Relaxed surfaces of Ba13B66 (P4/mmm)

Miller indices refer to the conventional cell with roughly a = 4.3 Å, c = 52.7 Å. A slab's termination, or an adsorbate's site, needn't be the most stable one. Unless it was free, the lattice is the bulk crystal's, which may come from another functional.

A (112) slab (264 B and 52 Ba atoms), relaxed in r2SCAN+rVV10 with the first 119 atoms held:
316
Lattice="6.0253 0 0 0 53.0387 0 0 0 27.6303" pbc="T T F"
B 2.126 20.384 11.629
B 3.899 20.384 11.629
B 0 1.959 11.662
Ba 0 28.507 11.666
B 3.013 29.234 11.749
B 0.887 47.679 11.719
B 5.138 47.679 11.719
B 0 4.453 11.947
B 0.888 11.771 11.891
B 5.138 11.771 11.891
Ba 3.013 5.318 12.046
B 3.013 31.754 12.037
B 2.125 39.073 11.98
B 3.9 39.073 11.98
B 0 6.192 12.146
Ba 0 32.655 12.14
B 3.013 33.495 12.236
B 0.887 51.911 12.203
B 5.138 51.911 12.203
B 0 8.685 12.431
B 0.888 16.003 12.375
B 5.137 16.003 12.375
Ba 3.013 9.546 12.53
B 3.013 35.988 12.521
B 2.125 43.306 12.464
B 3.9 43.306 12.464
B 0 10.424 12.63
Ba 0 36.874 12.622
B 0.887 3.105 12.687
B 5.138 3.105 12.687
B 3.013 37.726 12.72
B 2.126 30.4 12.774
B 3.899 30.4 12.774
B 0 12.917 12.915
B 0.886 20.243 12.861
B 5.139 20.243 12.861
B 2.125 47.538 12.948
B 3.9 47.538 12.948
Ba 3.013 13.769 13.013
B 3.013 40.219 13.005
B 0 14.655 13.114
Ba 0 41.097 13.105
B 0.887 7.338 13.171
B 5.138 7.338 13.171
B 3.013 41.958 13.204
B 2.125 34.64 13.26
B 3.9 34.64 13.26
B 0 17.148 13.399
B 2.125 51.771 13.432
B 3.9 51.771 13.432
Ba 3.013 17.988 13.495
B 3.013 44.451 13.489
B 0 18.889 13.598
Ba 0 45.325 13.589
B 0.888 11.57 13.655
B 5.138 11.57 13.655
B 2.125 38.872 13.744
B 3.9 38.872 13.744
B 3.013 46.19 13.688
B 2.125 2.964 13.916
B 3.9 2.964 13.916
B 0 21.409 13.886
Ba 3.013 22.136 13.969
B 0.886 30.259 14.006
B 5.139 30.259 14.006
B 3.013 48.684 13.973
B 0.888 15.801 14.139
B 5.137 15.801 14.139
Ba 0 49.554 14.072
B 2.125 43.104 14.228
B 3.9 43.104 14.228
B 3.013 50.423 14.172
Ba 0 25.15 14.314
B 2.125 7.197 14.4
B 3.9 7.197 14.4
B 0.888 34.499 14.489
B 5.137 34.499 14.489
B 3.013 52.916 14.457
Ba 0 0.746 14.556
B 0.886 20.042 14.622
B 5.139 20.042 14.622
B 3.013 1.617 14.655
Ba 3.013 28.165 14.659
B 0 28.892 14.742
B 2.125 47.336 14.712
B 3.9 47.336 14.712
B 3.013 4.11 14.941
B 2.125 11.429 14.884
B 3.9 11.429 14.884
Ba 0 4.976 15.04
B 0 31.412 15.03
B 0.888 38.731 14.974
B 5.138 38.731 14.974
B 3.013 5.849 15.139
Ba 3.013 32.313 15.133
B 0 33.153 15.229
B 2.125 51.569 15.196
B 3.9 51.569 15.196
B 3.013 8.343 15.425
B 2.125 15.661 15.368
B 3.9 15.661 15.368
Ba 0 9.204 15.523
B 0 35.645 15.514
B 0.887 42.963 15.458
B 5.138 42.963 15.458
B 3.013 10.081 15.623
Ba 3.013 36.532 15.615
B 2.125 2.763 15.68
B 3.9 2.763 15.68
B 0 37.384 15.713
B 0.886 30.057 15.767
B 5.139 30.057 15.767
B 3.013 12.575 15.908
B 2.126 19.901 15.854
B 3.899 19.901 15.854
B 0.887 47.196 15.942
B 5.138 47.196 15.942
Ba 0 13.427 16.006
B 0 39.877 15.998
Ba 3.013 22.462 7.643
Ba 0 26.29 7.735
B 2.21 3.595 7.997
B 3.815 3.595 7.997
B 0 22.013 7.995
B 0.807 30.88 8.104
B 5.218 30.88 8.104
Ba 0 50.16 8.085
B 3.013 49.485 8.219
B 3.013 51.104 8.406
Ba 0 1.441 8.516
B 2.216 7.848 8.486
B 3.809 7.848 8.486
B 0.774 16.438 8.477
B 5.251 16.438 8.477
Ba 3.013 29.002 8.587
B 0.797 35.162 8.574
B 5.228 35.162 8.574
B 2.236 43.744 8.573
B 3.79 43.744 8.573
B 3.013 0.525 8.688
B 3.013 2.218 8.653
B 0.868 21.018 8.848
B 5.157 21.018 8.848
B 0 29.504 8.789
Ba 0 5.662 8.881
B 2.214 48.225 8.949
B 3.812 48.225 8.949
B 3.013 4.781 8.951
B 2.22 12.086 8.973
B 3.806 12.086 8.973
B 0 32.093 9.041
Ba 3.013 33.008 8.953
B 0.793 39.393 9.063
B 5.232 39.393 9.063
B 3.013 6.478 9.158
B 0 33.794 9.247
B 2.105 52.284 9.237
B 3.921 52.284 9.237
B 2.131 16.348 9.348
B 3.895 16.348 9.348
Ba 0 9.896 9.368
Ba 3.013 37.218 9.447
B 0.883 43.651 9.441
B 5.143 43.651 9.441
B 3.013 9.028 9.451
B 0 36.338 9.544
B 3.013 10.721 9.646
B 0 38.03 9.74
B 2.158 3.409 9.763
B 3.867 3.409 9.763
B 3.013 13.286 9.92
Ba 0 14.003 9.935
B 2.122 20.599 9.877
B 3.903 20.599 9.877
B 0.85 30.715 9.865
B 5.175 30.715 9.865
B 0.873 47.912 9.942
B 5.152 47.912 9.942
B 0 40.594 10.011
Ba 3.013 41.311 10.029
B 3.013 14.995 10.129
B 0 42.3 10.217
B 2.16 7.65 10.253
B 3.865 7.65 10.253
B 0.853 34.959 10.341
B 5.173 34.959 10.341
B 3.013 17.501 10.406
B 0.877 52.107 10.434
B 5.148 52.107 10.434
Ba 0 18.434 10.47
B 0 44.811 10.49
B 3.013 19.235 10.587
Ba 3.013 45.775 10.553
B 2.164 11.893 10.735
B 3.861 11.893 10.735
B 0 46.537 10.671
B 0.849 39.2 10.826
B 5.176 39.2 10.826
B 0.879 3.3 10.924
B 5.147 3.3 10.924
B 3.013 21.776 10.897
Ba 3.013 25.568 11.006
B 2.137 30.601 11.024
B 3.889 30.601 11.024
B 0 49.041 10.999
B 2.111 16.147 11.137
B 3.915 16.147 11.137
Ba 0 22.618 11.15
B 0.9 43.454 11.23
B 5.125 43.454 11.23
Ba 3.013 49.948 11.22
B 0 50.763 11.196
B 0.877 7.533 11.408
B 5.149 7.533 11.408
B 0 0.226 11.465
B 2.136 34.838 11.497
B 3.889 34.838 11.497
Ba 3.013 1.081 11.615
Ba 3.013 40.758 16.047
B 3.013 14.311 16.101
B 2.136 7 16.163
B 3.889 7 16.163
B 0 41.61 16.195
B 0.877 34.299 16.254
B 5.149 34.299 16.254
B 3.013 16.808 16.384
Ba 0 17.604 16.371
Ba 3.013 44.926 16.44
B 0.9 51.422 16.431
B 5.125 51.422 16.431
B 0 44.11 16.466
B 2.134 11.233 16.648
B 3.891 11.233 16.648
B 3.013 18.548 16.587
B 0.878 38.534 16.736
B 5.147 38.534 16.736
B 0 45.834 16.662
B 0.849 2.638 16.834
B 5.177 2.638 16.834
B 3.013 21.061 16.877
B 2.165 29.916 16.92
B 3.861 29.916 16.92
B 0 48.337 16.989
B 2.135 15.46 17.139
B 3.89 15.46 17.139
Ba 0 21.729 17.1
Ba 3.013 49.099 17.109
B 0.877 42.765 17.227
B 5.148 42.765 17.227
B 0 50.064 17.17
B 0.852 6.881 17.318
B 5.173 6.881 17.318
B 2.16 34.168 17.411
B 3.865 34.168 17.411
B 0 52.576 17.444
Ba 3.013 0.528 17.63
B 2.135 19.697 17.634
B 3.89 19.697 17.634
B 0 1.245 17.65
Ba 0 27.899 17.739
B 3.013 28.489 17.696
B 0.873 46.963 17.719
B 5.152 46.963 17.719
B 0.855 11.118 17.813
B 5.17 11.118 17.813
Ba 3.013 24.819 17.817
B 0 3.81 17.923
B 2.157 38.42 17.897
B 3.868 38.42 17.897
B 3.013 31.077 18.035
B 0 5.503 18.119
Ba 3.013 4.636 18.205
B 3.013 32.787 18.22
B 0.883 51.225 18.219
B 5.142 51.225 18.219
Ba 0 31.943 18.313
B 0 8.052 18.415
B 0.921 15.297 18.355
B 5.105 15.297 18.355
B 2.104 42.586 18.426
B 3.921 42.586 18.426
B 3.013 35.342 18.504
B 0.793 2.445 18.597
B 5.232 2.445 18.597
B 0 9.75 18.623
B 0.811 19.348 18.644
B 5.214 19.348 18.644
Ba 3.013 8.872 18.691
B 2.209 29.679 18.67
B 3.816 29.679 18.67
B 3.013 37.045 18.707
B 2.213 46.647 18.712
B 3.812 46.647 18.712
Ba 0 36.171 18.789
B 0 12.316 18.925
B 0 14.013 18.887
B 3.013 39.61 19.006
B 3.013 41.303 18.971
B 0.796 6.682 19.085
B 5.229 6.682 19.085
Ba 3.013 13.098 19.065
Ba 0 40.392 19.147
B 2.236 51.132 19.086
B 3.79 51.132 19.086
B 0 16.447 19.189
B 2.214 33.973 19.179
B 3.811 33.973 19.179
B 3.013 43.767 19.254
B 0 18.109 19.359
B 3.013 45.387 19.441
Ba 3.013 17.402 19.472
B 0.803 10.937 19.579
B 5.222 10.937 19.579
Ba 0 44.714 19.575
B 2.21 38.232 19.663
B 3.816 38.232 19.663

A (112) slab (264 B and 52 Ba atoms), relaxed in r2SCAN+rVV10 with the first 117 atoms held:
316
Lattice="6.0253 0 0 0 53.0387 0 0 0 27.6339" pbc="T T F"
B 3.013 14.998 11.633
Ba 3.013 41.439 11.624
B 2.125 7.68 11.689
B 3.9 7.68 11.689
B 0 42.3 11.722
B 0.888 34.982 11.779
B 5.137 34.982 11.779
B 3.013 17.49 11.918
Ba 0 18.33 12.014
B 0 44.794 12.007
B 0.887 52.113 11.951
B 5.138 52.113 11.951
B 3.013 19.232 12.117
Ba 3.013 45.667 12.107
B 2.125 11.912 12.173
B 3.9 11.912 12.173
B 0 46.533 12.206
B 0.888 39.214 12.263
B 5.138 39.214 12.263
B 0.887 3.307 12.435
B 5.138 3.307 12.435
B 3.013 21.751 12.405
Ba 0 22.478 12.488
B 2.126 30.601 12.524
B 3.899 30.601 12.524
B 0 49.026 12.491
Ba 3.013 49.897 12.591
B 2.125 16.144 12.657
B 3.9 16.144 12.657
B 0.887 43.446 12.746
B 5.138 43.446 12.746
B 0 50.765 12.69
Ba 3.013 25.493 12.833
B 0.887 7.539 12.919
B 5.138 7.539 12.919
B 0 0.22 12.975
B 2.125 34.842 13.008
B 3.9 34.842 13.008
Ba 3.013 1.089 13.074
B 2.126 20.384 13.141
B 3.899 20.384 13.141
B 0 1.959 13.174
Ba 0 28.507 13.177
B 0.887 47.679 13.23
B 5.138 47.679 13.23
B 3.013 29.234 13.26
B 0.888 11.771 13.403
B 5.138 11.771 13.403
B 0 4.453 13.459
B 3.013 31.754 13.549
B 2.125 39.073 13.492
B 3.9 39.073 13.492
Ba 3.013 5.318 13.558
B 0 6.192 13.658
Ba 0 32.655 13.652
B 3.013 33.495 13.748
B 0.887 51.911 13.714
B 5.138 51.911 13.714
B 0 8.685 13.943
B 0.888 16.003 13.886
B 5.137 16.003 13.886
Ba 3.013 9.546 14.041
B 3.013 35.988 14.033
B 2.125 43.306 13.976
B 3.9 43.306 13.976
B 0 10.424 14.142
Ba 0 36.874 14.134
B 0.887 3.105 14.198
B 5.138 3.105 14.198
B 3.013 37.726 14.231
B 2.126 30.4 14.286
B 3.899 30.4 14.286
B 0 12.917 14.427
B 0.886 20.243 14.372
B 5.139 20.243 14.372
Ba 3.013 13.769 14.524
B 3.013 40.219 14.516
B 2.125 47.538 14.46
B 3.9 47.538 14.46
B 0 14.655 14.626
Ba 0 41.097 14.617
B 0.887 7.338 14.682
B 5.138 7.338 14.682
B 3.013 41.958 14.715
B 2.125 34.64 14.772
B 3.9 34.64 14.772
B 0 17.148 14.911
B 2.125 51.771 14.944
B 3.9 51.771 14.944
Ba 3.013 17.988 15.007
B 3.013 44.451 15
B 0 18.889 15.11
Ba 0 45.325 15.1
B 0.888 11.57 15.166
B 5.138 11.57 15.166
B 3.013 46.19 15.199
B 2.125 38.872 15.256
B 3.9 38.872 15.256
B 2.125 2.964 15.428
B 3.9 2.964 15.428
B 0 21.409 15.398
Ba 3.013 22.136 15.481
B 0.886 30.259 15.518
B 5.139 30.259 15.518
B 3.013 48.684 15.484
Ba 0 49.554 15.584
B 0.888 15.801 15.65
B 5.137 15.801 15.65
B 2.125 43.104 15.74
B 3.9 43.104 15.74
B 3.013 50.423 15.683
Ba 0 25.15 15.826
B 2.125 7.197 15.912
B 3.9 7.197 15.912
B 0.888 34.499 16.001
B 5.137 34.499 16.001
B 3.013 52.916 15.968
B 0.805 16.648 7.964
B 5.22 16.648 7.964
Ba 3.013 10.16 8.054
Ba 0 37.467 8.144
B 2.21 43.942 8.051
B 3.815 43.942 8.051
B 0 9.49 8.187
B 3.013 36.79 8.272
B 0 11.113 8.373
B 0.777 3.744 8.544
B 5.248 3.744 8.544
Ba 3.013 14.478 8.476
B 0.805 20.947 8.483
B 5.221 20.947 8.483
B 3.013 38.415 8.454
B 2.216 48.194 8.546
B 3.809 48.194 8.546
B 0 15.272 8.626
B 2.244 30.931 8.642
B 3.781 30.931 8.642
Ba 0 41.785 8.568
B 0 13.577 8.661
B 3.013 40.867 8.734
B 3.013 42.563 8.702
Ba 3.013 18.691 8.826
B 0.801 8.234 8.917
B 5.225 8.234 8.917
B 0 17.838 8.916
Ba 0 46.008 8.94
B 2.211 35.537 9.003
B 3.814 35.537 9.003
B 3.013 45.127 9.007
B 2.219 52.43 9.033
B 3.806 52.43 9.033
B 0 19.549 9.115
B 0.909 12.292 9.202
B 5.116 12.292 9.202
B 3.013 46.824 9.217
Ba 0 25.723 9.312
B 2.102 39.588 9.287
B 3.923 39.588 9.287
B 2.13 3.651 9.411
B 3.895 3.651 9.411
Ba 3.013 22.717 9.397
Ba 0 50.24 9.426
B 0 22.138 9.456
B 0.884 30.862 9.51
B 5.141 30.862 9.51
B 3.013 49.373 9.512
B 0.856 16.464 9.731
B 5.169 16.464 9.731
B 3.013 51.065 9.708
B 2.158 43.756 9.817
B 3.868 43.756 9.817
B 2.139 7.914 9.912
B 3.887 7.914 9.912
B 3.013 0.592 9.98
Ba 0 1.309 10.001
B 0.876 35.208 9.999
B 5.149 35.208 9.999
B 3.013 2.299 10.187
B 0.85 20.714 10.234
B 5.175 20.714 10.234
Ba 3.013 28.679 10.261
B 0 29.543 10.332
B 2.161 47.994 10.313
B 3.865 47.994 10.313
B 2.135 12.112 10.403
B 3.89 12.112 10.403
B 3.013 4.811 10.46
Ba 0 5.779 10.52
B 0 32.068 10.546
B 0.877 39.412 10.491
B 5.148 39.412 10.491
B 3.013 6.539 10.641
Ba 3.013 33.065 10.558
B 0 33.829 10.72
B 2.164 52.237 10.796
B 3.861 52.237 10.796
B 2.134 16.343 10.894
B 3.891 16.343 10.894
B 3.013 9.042 10.968
B 0.879 43.643 10.982
B 5.147 43.643 10.982
B 0 36.338 11.052
B 2.112 3.454 11.2
B 3.913 3.454 11.2
Ba 0 9.948 11.189
B 3.013 10.766 11.164
B 0.901 30.735 11.304
B 5.124 30.735 11.304
Ba 3.013 37.255 11.275
B 0 38.066 11.252
B 3.013 13.265 11.436
B 2.136 20.578 11.389
B 3.889 20.578 11.389
B 0 40.567 11.524
B 0.877 47.876 11.468
B 5.149 47.876 11.468
Ba 0 14.112 11.579
Ba 0 0.756 16.016
B 0.876 20.043 16.122
B 5.149 20.043 16.122
B 3.013 1.611 16.165
Ba 3.013 28.156 16.221
B 2.136 47.342 16.222
B 3.889 47.342 16.222
B 0 28.896 16.265
B 3.013 4.112 16.435
Ba 0 4.927 16.411
B 2.112 11.424 16.402
B 3.913 11.424 16.402
B 0 31.42 16.519
Ba 3.013 32.252 16.515
B 0.9 38.728 16.491
B 5.125 38.728 16.491
B 3.013 5.835 16.632
B 0 33.145 16.721
B 2.134 51.575 16.706
B 3.891 51.575 16.706
B 2.164 15.684 16.808
B 3.861 15.684 16.808
B 0.849 42.982 16.895
B 5.177 42.982 16.895
B 3.013 8.339 16.96
B 0 35.644 17.04
Ba 0 9.1 17.08
B 3.013 10.067 17.141
B 2.136 2.768 17.197
B 3.89 2.768 17.197
Ba 3.013 36.404 17.172
B 0 37.37 17.228
B 2.163 19.932 17.279
B 3.862 19.932 17.279
B 0.875 30.081 17.288
B 5.15 30.081 17.288
B 3.013 12.58 17.414
B 0.852 47.225 17.378
B 5.173 47.225 17.378
B 0 39.881 17.505
Ba 0 13.563 17.606
B 3.013 14.289 17.623
B 2.139 6.964 17.689
B 3.886 6.964 17.689
Ba 3.013 40.871 17.687
B 0 41.588 17.712
B 0.879 34.279 17.776
B 5.147 34.279 17.776
B 3.013 16.855 17.902
B 0.854 51.466 17.867
B 5.171 51.466 17.867
B 0 44.154 17.984
B 3.013 18.556 18.105
B 2.13 11.227 18.191
B 3.895 11.227 18.191
Ba 0 17.645 18.196
B 0 45.847 18.179
B 0.883 38.529 18.28
B 5.142 38.529 18.28
Ba 3.013 44.979 18.264
B 0.908 2.592 18.394
B 5.117 2.592 18.394
B 3.013 21.15 18.352
Ba 0 21.68 18.537
B 2.08 29.928 18.511
B 3.945 29.928 18.511
B 0 48.396 18.472
B 2.218 15.489 18.572
B 3.807 15.489 18.572
B 0.799 6.649 18.682
B 5.226 6.649 18.682
B 0.793 42.789 18.658
B 5.232 42.789 18.658
Ba 3.013 49.213 18.749
B 0 50.094 18.68
B 2.201 33.946 18.785
B 3.824 33.946 18.785
B 0 1.311 18.943
B 2.208 19.773 19.039
B 3.817 19.773 19.039
B 0 52.657 18.978
Ba 3.013 0.396 19.114
B 0.777 11.133 19.058
B 5.249 11.133 19.058
B 2.235 38.437 19.148
B 3.79 38.437 19.148
B 0.796 47.027 19.144
B 5.229 47.027 19.144
B 0 3.77 19.225
Ba 3.013 24.473 19.25
Ba 0 27.927 19.19
B 3.013 28.709 19.163
B 3.013 31.076 19.333
B 0 5.39 19.412
Ba 3.013 4.714 19.545
B 3.013 32.719 19.522
B 0.803 51.281 19.633
B 5.223 51.281 19.633
Ba 0 32.084 19.651

A (111) slab (264 B and 52 Ba atoms), relaxed in r2SCAN+rVV10 with the first 119 atoms held:
316
Lattice="6.0253 0 0 3.0126 52.7814 0 0 0 27.6908" pbc="T T F"
B 2.126 20.878 11.72
B 3.899 20.878 11.72
B 3.013 36.507 11.726
B 3.9 52.316 11.741
B 8.15 52.316 11.741
Ba 6.025 37.398 11.777
B 3.013 38.254 11.825
B 0.887 3.788 11.984
B 5.138 3.788 11.984
B 3.013 40.759 11.969
Ba 6.025 41.641 12.019
B 3.013 42.506 12.069
B 0.887 8.041 12.227
B 5.138 8.041 12.227
B 3.013 45.012 12.212
B 2.126 30.942 12.295
B 3.899 30.942 12.295
Ba 6.025 45.889 12.262
B 3.013 46.76 12.312
B 0.888 12.294 12.47
B 5.138 12.294 12.47
B 2.125 35.203 12.54
B 3.9 35.203 12.54
B 3.013 49.265 12.455
Ba 6.025 50.14 12.505
B 3.013 51.013 12.555
B 6.025 0.737 12.698
Ba 3.013 1.61 12.748
B 5.137 16.546 12.713
B 6.913 16.546 12.713
B 6.025 2.485 12.798
B 3.9 39.456 12.783
B 8.15 39.456 12.783
B 6.025 4.99 12.941
Ba 3.013 5.86 12.991
B 6.025 6.738 13.041
B 5.139 20.807 12.958
B 6.912 20.807 12.958
B 3.9 43.709 13.026
B 8.15 43.709 13.026
B 6.025 9.243 13.184
Ba 3.013 10.108 13.234
B 6.025 10.99 13.284
B 3.9 47.962 13.269
B 8.15 47.962 13.269
B 6.025 13.496 13.428
Ba 3.013 14.352 13.477
B 6.025 15.243 13.527
B 5.139 30.872 13.533
B 6.912 30.872 13.533
B 3.9 52.215 13.513
B 8.15 52.215 13.513
B 6.025 17.747 13.671
Ba 3.013 18.592 13.719
B 0.887 3.687 13.756
B 5.138 3.687 13.756
B 6.025 19.497 13.771
B 5.137 35.133 13.775
B 6.913 35.133 13.775
B 6.025 22.029 13.915
B 0.887 7.94 13.999
B 5.138 7.94 13.999
Ba 3.013 22.76 13.957
B 5.138 39.385 14.019
B 6.913 39.385 14.019
Ba 6.025 25.789 14.13
B 0.888 12.193 14.242
B 5.138 12.193 14.242
Ba 3.013 28.818 14.304
B 6.025 29.549 14.345
B 5.138 43.638 14.262
B 6.913 43.638 14.262
B 5.137 16.445 14.485
B 6.913 16.445 14.485
B 6.025 32.081 14.49
Ba 3.013 32.986 14.542
B 5.138 47.891 14.505
B 6.913 47.891 14.505
B 6.025 33.83 14.59
B 5.139 20.706 14.728
B 6.912 20.706 14.728
B 6.025 36.335 14.733
B 5.138 52.144 14.748
B 6.913 52.144 14.748
Ba 3.013 37.226 14.784
B 6.025 38.082 14.833
B 2.125 3.616 14.991
B 3.9 3.616 14.991
B 6.025 40.587 14.976
Ba 3.013 41.469 15.027
B 6.025 42.334 15.076
B 2.125 7.869 15.235
B 3.9 7.869 15.235
B 6.025 44.84 15.22
B 5.139 30.77 15.303
B 6.912 30.77 15.303
Ba 3.013 45.717 15.27
B 6.025 46.588 15.319
B 2.125 12.122 15.478
B 3.9 12.122 15.478
B 5.137 35.031 15.548
B 6.913 35.031 15.548
B 6.025 49.093 15.463
Ba 3.013 49.968 15.513
B 6.025 50.841 15.563
B 3.013 0.565 15.706
B 2.125 16.374 15.72
B 3.9 16.374 15.72
Ba 6.025 1.438 15.756
B 3.013 2.313 15.806
B 5.138 39.284 15.791
B 6.913 39.284 15.791
B 3.013 4.818 15.949
Ba 6.025 5.688 15.999
B 3.013 6.566 16.049
B 2.126 20.635 15.965
B 3.899 20.635 15.965
B 5.138 43.537 16.034
B 6.913 43.537 16.034
Ba 6.026 23.283 6.703
B 6.025 20.672 7.575
Ba 3.013 19.021 7.727
B 5.223 39.683 8.07
B 6.828 39.683 8.07
B 0.778 8.29 8.305
B 5.247 8.29 8.305
Ba 3.013 29.302 8.291
B 5.229 43.961 8.319
B 6.822 43.961 8.319
B 6.025 30.24 8.401
B 0.781 12.506 8.53
B 5.244 12.506 8.53
Ba 3.013 33.394 8.583
B 5.229 48.22 8.565
B 6.821 48.22 8.565
B 5.26 16.836 8.741
B 6.79 16.836 8.741
B 6.025 32.502 8.685
Ba 3.013 37.568 8.714
B 5.145 21.022 8.84
B 6.905 21.022 8.84
B 6.025 34.211 8.758
B 6.025 38.345 8.807
Ba 3.013 41.799 8.842
B 5.23 52.478 8.805
B 6.821 52.478 8.805
B 6.025 36.653 8.952
B 6.025 40.924 8.955
B 2.22 3.946 9.053
B 3.806 3.946 9.052
B 6.025 42.63 9.064
Ba 3.013 46.056 9.092
B 2.133 8.221 9.185
B 3.893 8.221 9.185
B 6.025 45.193 9.216
B 5.069 31.268 9.285
B 6.981 31.268 9.285
B 6.025 46.894 9.315
Ba 3.013 50.311 9.335
B 2.131 12.473 9.427
B 3.894 12.473 9.427
B 5.097 35.386 9.519
B 6.954 35.386 9.519
B 6.025 49.453 9.46
Ba 6.025 1.779 9.57
B 6.025 51.152 9.556
B 3.013 0.927 9.703
B 2.127 16.749 9.664
B 3.899 16.749 9.664
B 3.013 2.624 9.801
B 5.169 39.606 9.842
B 6.881 39.606 9.842
B 3.013 5.196 9.931
Ba 6.025 5.906 9.888
B 3.013 6.91 10.032
B 2.11 21.049 9.968
B 3.915 21.049 9.968
B 5.173 43.861 10.094
B 6.877 43.861 10.094
B 3.013 9.433 10.178
Ba 6.025 10.283 10.322
B 3.013 11.154 10.268
Ba 3.013 25.375 10.289
B 5.174 48.122 10.34
B 6.877 48.122 10.34
B 3.013 13.692 10.406
Ba 6.025 14.578 10.497
B 3.013 15.421 10.5
B 2.14 31.116 10.521
B 3.885 31.116 10.521
B 3.013 17.948 10.639
B 5.175 52.378 10.58
B 6.875 52.378 10.58
B 3.013 19.693 10.736
B 2.165 3.853 10.825
B 3.861 3.853 10.825
Ba 6.025 18.816 10.774
B 2.135 35.307 10.763
B 3.891 35.307 10.763
B 3.013 22.236 10.944
B 2.116 8.113 10.985
B 3.909 8.113 10.985
Ba 6.025 22.945 11.043
B 3.891 39.553 11.012
B 8.159 39.553 11.012
B 2.121 12.373 11.227
B 3.904 12.373 11.227
Ba 6.025 28.992 11.176
B 3.013 29.766 11.295
B 3.889 43.805 11.255
B 8.161 43.805 11.255
B 2.119 16.63 11.461
B 3.906 16.63 11.461
B 3.013 32.273 11.526
B 3.889 48.061 11.5
B 8.161 48.061 11.5
Ba 6.025 33.172 11.59
B 3.013 34.008 11.608
B 3.013 9.079 16.172
Ba 6.025 9.941 16.191
B 3.013 10.816 16.273
B 5.149 47.793 16.275
B 6.902 47.793 16.275
B 3.013 13.326 16.416
Ba 6.025 14.182 16.435
B 3.013 15.06 16.509
B 2.115 30.675 16.529
B 3.911 30.675 16.529
B 5.149 52.05 16.52
B 6.902 52.05 16.52
Ba 6.025 18.365 16.62
B 3.013 17.567 16.678
B 2.134 3.524 16.763
B 3.891 3.524 16.763
B 3.013 19.316 16.776
B 2.114 34.941 16.794
B 3.912 34.941 16.794
B 3.013 21.841 16.938
B 2.137 7.781 17.016
B 3.888 7.781 17.016
B 3.861 39.217 16.95
B 8.19 39.217 16.95
Ba 6.025 22.501 17.128
Ba 6.025 28.482 17.197
B 3.863 43.476 17.195
B 8.188 43.476 17.195
B 2.135 12.018 17.256
B 3.89 12.018 17.256
B 3.013 29.329 17.283
B 3.864 47.736 17.435
B 8.187 47.736 17.435
B 2.133 16.248 17.5
B 3.892 16.248 17.5
B 3.013 31.861 17.503
Ba 6.025 32.75 17.509
B 3.013 33.615 17.609
B 3.013 36.147 17.741
B 3.864 52.003 17.681
B 8.186 52.003 17.681
B 2.132 20.514 17.757
B 3.893 20.514 17.757
Ba 3.013 25.525 17.816
B 3.013 37.868 17.843
B 0.856 3.488 17.934
B 5.17 3.488 17.934
Ba 6.025 37.159 17.877
B 3.013 40.444 17.975
B 3.013 42.144 18.074
Ba 6.025 41.288 18.205
B 3.013 44.703 18.22
B 0.934 7.735 18.267
B 5.091 7.735 18.267
B 2.131 30.494 18.318
B 3.895 30.494 18.318
B 3.013 46.404 18.317
Ba 6.025 45.544 18.44
B 0.94 11.937 18.511
B 5.085 11.937 18.511
B 3.013 48.966 18.461
B 2.131 34.839 18.592
B 3.895 34.839 18.592
B 3.013 50.672 18.563
B 6.025 0.457 18.713
B 0.934 16.124 18.743
B 5.092 16.124 18.743
B 3.806 39.119 18.722
B 8.245 39.119 18.722
Ba 6.025 49.804 18.684
B 6.025 2.171 18.828
B 6.025 6.466 18.831
B 5.206 20.192 18.796
B 6.844 20.192 18.796
Ba 3.013 1.284 18.935
B 6.025 4.757 18.969
B 6.025 8.923 19.01
B 3.808 43.376 18.97
B 8.242 43.376 18.97
Ba 3.013 5.525 19.058
B 6.025 10.673 19.106
Ba 3.013 9.77 19.187
B 6.025 13.126 19.249
B 5.256 30.419 19.194
B 6.795 30.419 19.194
B 3.808 47.639 19.21
B 8.242 47.639 19.21
Ba 3.013 14.016 19.44
B 6.025 14.862 19.354
B 6.025 17.313 19.499
B 5.248 34.793 19.473
B 6.803 34.793 19.473
B 3.809 51.906 19.457
B 8.241 51.906 19.457
B 6.025 19.004 19.574
B 0.803 3.418 19.705
B 5.222 3.418 19.705
Ba 3.013 18.33 19.722
